Relaxed structures: amorphous SiO2/HfO2 with an oxide layer of 75% Pa and 25% Sc

Each slab has the added oxide between SiO2 below and HfO2 above. Learned potentials melted, quenched and relaxed it. DFT then relaxed only its middle, for up to 12 steps.

A slab (Hf24O114Pa6Sc2Si24), relaxed in r2SCAN:
170
Lattice="10.5 0 0 0 10.5 0 0 0 29" pbc="T T F"
O 7.371 4.934 5.19
O 4.651 5.591 5.162
O 1.428 1.684 5.438
O 9.384 2.866 5.432
O 2.756 3.813 5.399
O 6.246 7.569 5.377
O 9.777 0.232 5.702
Si 6.162 5.963 5.679
O 4.251 1.66 5.864
Si 10.389 1.69 6.006
O 6.855 2.518 6.042
Si 8.045 3.649 6.019
Si 3.29 5.213 5.981
O 2.093 6.323 5.993
O 6.211 10.37 6.003
Si 2.782 2.344 6.086
O 8.3 8.687 6.15
O 0.492 8.458 6.34
Si 6.706 8.83 6.323
Si 5.757 1.38 6.478
Si 9.676 9.382 6.586
Si 1.117 7.121 7.032
O 6.214 5.723 7.285
O 8.59 4.231 7.459
O 3.717 4.89 7.511
O 10.267 6.33 7.518
O 10.495 1.789 7.638
O 2.528 2.356 7.705
O 6.161 8.542 7.82
O 5.701 1.542 8.09
O 9.468 9.701 8.156
O 0.676 4.146 8.322
Si 9.78 4.975 8.284
Si 5.046 5.304 8.317
O 2.06 7.514 8.303
Si 1.121 2.605 8.479
O 3.832 9.162 8.991
O 5.581 4.001 9.127
Si 5.199 8.284 9.062
O 4.84 6.68 9.19
Si 5.946 2.428 9.418
Si 2.421 8.541 9.496
Si 10.069 9.524 9.622
O 1.195 9.583 9.647
O 7.492 2.088 9.745
O 9.18 5.462 9.709
O 1.339 2.285 10.055
O 9.588 8.083 10.187
O 9.442 0.218 10.439
O 5.955 8.811 10.402
O 5.098 1.948 10.726
Si 8.972 6.708 10.709
Si 8.489 1.459 10.855
O 9.511 2.685 11.041
O 2.699 7.87 10.955
O 7.42 6.832 11.153
Si 0.568 2.624 11.464
Si 6.322 7.91 11.68
O 0.753 4.193 11.981
O 5.534 4.198 12.013
O 9.71 6.371 12.114
O 4.999 7.037 12.112
O 7.778 0.961 12.174
Si 4.921 2.666 12.178
Si 3.403 7.379 12.315
O 0.856 1.726 12.748
O 3.438 2.569 12.706
Si 10.123 4.966 12.817
O 2.53 6.154 12.894
O 6.732 8.744 13.012
O 8.817 4.147 13.253
O 5.93 2.263 13.457
O 3.553 8.452 13.542
Pa 6.737 4.458 13.691
O 0.552 8.358 13.823
Sc 7.213 0.581 13.947
Sc 2.155 2.248 14.137
O 0.254 5.603 14.2
O 7.4 6.505 14.182
Si 1.885 5.779 14.34
O 4.936 5.637 14.47
O 8.834 9.906 14.648
Pa 9.263 7.777 14.655
O 2.754 0.362 14.815
O 2.413 4.336 14.836
Pa 5.57 7.842 14.858
Hf 2.071 8.93 15.006
O 5.686 10.162 14.982
O 2.27 6.86 15.473
O 7.959 1.618 15.73
O 3.982 2.637 15.711
O 6.502 3.954 15.719
O 0.629 1.94 15.871
Hf 9.665 0.54 16.137
O 7.22 8.128 16.169
Pa 4.323 0.634 16.296
Pa 4.205 4.668 16.269
O 3.808 8.939 16.262
O 0.609 9.495 16.322
O 9.879 7.216 16.453
O 4.833 6.72 16.692
O 2.499 0.988 17.641
Pa 7.452 2.937 17.559
O 5.801 1.598 17.657
O 8.982 4.36 17.734
Hf 1.075 2.404 17.788
O 2.295 4.025 17.776
O 9.076 9.753 17.841
O 9.518 1.752 17.864
O 5.554 4.271 17.948
O 5.63 9.614 17.988
Hf 0.24 8.195 18.126
Hf 4.15 8.1 18.231
Hf 7.421 8.403 18.223
O 2.218 8.764 18.353
O 8.875 7.231 18.929
O 0.738 6.399 18.957
O 6.055 7.179 18.994
O 3.656 6.362 19.087
Hf 9.354 5.343 19.436
Hf 2.376 0.027 19.542
O 0.749 1.321 19.533
O 7.536 1.595 19.525
Hf 2.196 5.065 19.527
Hf 9.293 0.444 19.561
Hf 5.761 0.461 19.576
Hf 5.529 5.338 19.614
O 3.976 1.214 19.756
O 7.452 4.483 19.908
O 0.264 9.341 19.93
O 0.414 4.04 19.964
O 4.069 9.202 20.032
O 7.496 9.535 19.971
O 3.955 4.117 20.128
O 2.217 0.048 21.668
O 5.712 0.046 21.662
O 9.221 0.05 21.66
O 2.218 5.296 21.665
O 5.715 5.297 21.665
O 9.218 5.3 21.662
O 2.216 2.774 21.858
O 5.713 2.776 21.854
O 9.214 2.778 21.855
O 2.218 8.023 21.856
O 5.714 8.025 21.86
O 9.217 8.029 21.856
Hf 0.465 3.894 22.148
Hf 3.964 3.895 22.149
Hf 7.464 3.895 22.148
Hf 0.469 9.146 22.149
Hf 7.465 9.143 22.147
Hf 3.965 9.144 22.154
Hf 2.215 1.31 23.25
Hf 5.713 1.309 23.243
Hf 9.215 1.308 23.243
Hf 2.216 6.559 23.247
Hf 5.715 6.558 23.248
Hf 9.216 6.561 23.244
O 0.466 0.02 23.62
O 3.966 0.021 23.622
O 7.466 0.019 23.613
O 0.466 5.271 23.616
O 3.965 5.27 23.62
O 7.467 5.27 23.616
O 0.463 2.461 23.673
O 3.965 2.462 23.676
O 7.462 2.459 23.669
O 0.466 7.713 23.674
O 3.964 7.711 23.68
O 7.466 7.711 23.673

A slab (Hf24O114Pa6Sc2Si24), relaxed in r2SCAN:
170
Lattice="10.5 0 0 0 10.5 0 0 0 30" pbc="T T F"
O 0.847 8.879 5.338
O 0.932 1.259 5.554
O 0.265 6.257 5.665
O 2.784 7.264 5.681
Si 1.23 7.497 6.108
Si 0.783 10.255 6.189
O 1.045 3.868 6.259
O 8.918 4.305 6.327
O 5.348 8.243 6.29
O 4.71 5.647 6.418
Si 4.135 7.156 6.537
Si 10.377 4.962 6.572
Si 1.398 2.364 6.683
O 9.794 10.191 6.786
O 8.168 1.87 6.909
O 2.973 2.084 6.984
O 4.761 0.127 7.075
O 6.418 3.913 7.105
O 2.071 10.156 7.208
Si 7.937 3.423 7.282
O 7.31 9.97 7.29
Si 5.804 9.42 7.359
Si 8.584 0.428 7.533
Si 3.33 0.616 7.614
Si 5.347 4.935 7.734
O 1.03 7.616 7.738
O 0.608 2.029 8.064
O 10.328 5.417 8.134
O 3.703 7.353 8.096
O 4.253 4.157 8.643
O 5.888 6.121 8.756
O 8.192 3.64 8.856
Si 0.256 6.779 8.903
O 5.713 8.797 8.862
O 9.165 0.664 9.054
O 3.46 0.611 9.221
Si 4.938 7.411 9.153
Si 10.438 1.582 9.47
O 9.409 7.387 9.527
O 1.429 6.628 10.068
O 2.607 2.834 10.212
Si 3.885 3.819 10.183
O 1.037 0.738 10.305
Si 2.573 1.235 10.419
O 10.069 2.862 10.407
Si 8.66 3.688 10.379
O 4.058 7.558 10.534
O 8.714 5.209 10.877
Si 8.622 6.846 10.868
O 7.114 7.44 10.925
O 5.123 3.136 10.952
O 3.438 5.132 10.963
Si 2.757 6.585 11.025
O 7.685 2.806 11.294
O 6.072 0.692 11.421
Si 6.232 2.266 11.737
O 3.179 0.893 11.857
Pa 6.126 9.103 12.026
O 9.533 7.31 12.128
O 8.048 9.424 12.296
O 2.395 6.824 12.572
O 5.158 7.457 12.932
O 2.461 9.28 13.098
O 10.293 10.356 13.073
Si 3.136 0.204 13.317
O 6.187 2.603 13.349
Si 2.218 7.848 13.839
O 4.696 10.492 13.757
Pa 9.131 8.373 13.869
O 7.826 6.553 14.031
O 8.662 3.374 14.246
O 7.98 0.903 14.328
O 2.221 1.096 14.342
Pa 10.266 1.318 14.264
O 0.634 7.794 14.271
O 6.721 8.922 14.358
Si 7.368 2.416 14.457
Pa 5.6 6.734 14.815
O 3.268 7.741 15.078
O 4.175 5.217 15.223
Sc 8.613 5.154 15.282
O 9.947 10.065 15.656
Pa 5.903 10.456 15.657
O 4.295 2.68 15.845
O 0.496 2.329 15.86
O 6.79 2.367 15.971
O 0.033 5.417 15.973
O 6.777 5.336 16.115
O 8.712 7.591 16.33
O 3.953 0.007 16.396
Hf 2.681 1.69 16.36
Si 3.905 4.168 16.405
O 5.539 8.063 16.518
O 2.315 3.878 16.729
O 1.125 8.305 16.904
Si 0.279 9.7 16.989
O 8.829 3.987 17.079
O 1.424 0.3 17.164
O 7.177 10.049 17.2
Hf 10.347 6.83 17.304
Sc 3.408 8.459 17.31
Hf 0.354 3.791 17.392
O 4.699 4.436 17.796
Pa 6.904 3.682 17.911
Hf 7.206 7.792 17.885
O 3.441 6.848 18.393
O 2.872 1.965 18.504
O 10.072 9.706 18.454
O 8 1.924 18.555
O 5.55 2.011 18.677
O 0.43 5.381 18.657
O 8.838 6.767 18.675
O 5.084 9.454 18.683
O 0.167 2.321 18.783
O 6.339 6.211 18.755
O 2.413 9.289 19.077
Hf 6.714 0.347 19.157
Hf 1.474 0.626 19.264
O 7.546 8.883 19.533
Hf 4.628 5.94 19.641
O 8.118 4.161 19.844
Hf 4.146 2.195 20.133
Hf 9.191 2.352 20.23
Hf 9.549 5.644 20.268
Hf 3.971 9.373 20.316
Hf 9.293 9.352 20.361
O 8.082 0.586 20.619
O 4.845 4.058 20.563
O 5.315 0.531 20.75
O 2.818 0.702 20.71
O 0.05 0.523 20.751
O 4.901 7.583 20.775
O 10.238 7.569 20.787
O 10.461 3.969 20.861
O 3.982 2.312 22.428
O 9.229 2.31 22.425
O 3.977 5.803 22.43
O 9.227 5.803 22.432
O 3.981 9.302 22.432
O 9.229 9.3 22.43
O 1.255 2.306 22.625
O 6.506 2.305 22.62
O 1.252 5.805 22.634
O 6.504 5.804 22.628
O 1.255 9.303 22.628
O 6.505 9.303 22.625
Hf 0.143 0.555 22.912
Hf 5.393 0.555 22.914
Hf 0.14 4.054 22.917
Hf 5.389 4.054 22.913
Hf 0.14 7.554 22.921
Hf 5.39 7.552 22.915
Hf 2.727 2.305 24.012
Hf 7.977 2.305 24.009
Hf 2.726 5.803 24.017
Hf 7.975 5.803 24.015
Hf 2.726 9.303 24.016
Hf 7.975 9.303 24.013
O 1.58 0.555 24.439
O 4.02 0.556 24.384
O 6.83 0.556 24.438
O 9.269 0.557 24.379
O 1.577 4.053 24.444
O 4.018 4.054 24.387
O 6.827 4.053 24.438
O 9.269 4.053 24.389
O 1.577 7.556 24.448
O 4.017 7.553 24.385
O 6.827 7.555 24.441
O 9.267 7.554 24.39
